Relaxed surfaces of SiO2 (C2/m)

Miller indices refer to the conventional cell with roughly a = 9.1 Å, b = 5.3 Å, c = 7.4 Å, beta = 101.9°. A slab's termination, or an adsorbate's site, needn't be the most stable one. Unless it was free, the lattice is the bulk crystal's, which may come from another functional.

A (001) slab (16 O and 8 Si atoms), relaxed in r2SCAN:
24
Lattice="5.2675 0 0 2.6337 4.568 0 0 0 25.2467" pbc="T T F"
O 2.634 1.57 6.864
O 3.95 3.854 6.869
O 6.585 3.854 6.869
Si 2.634 0.049 7.401
Si 2.634 3.091 7.402
O 2.634 0.054 9.013
O 2.634 3.084 9.014
Si 2.634 0.049 10.625
Si 2.634 3.091 10.626
O 2.634 1.57 11.164
O 3.95 3.855 11.155
O 6.585 3.855 11.155
O 1.317 0.84 14.091
O 3.95 0.84 14.091
O 2.634 3.125 14.083
Si 5.267 0.077 14.622
Si 2.634 1.604 14.621
O 5.267 0.072 16.234
O 2.634 1.61 16.233
Si 5.267 0.077 17.846
Si 2.634 1.604 17.845
O 1.317 0.84 18.378
O 3.95 0.84 18.378
O 2.634 3.124 18.383
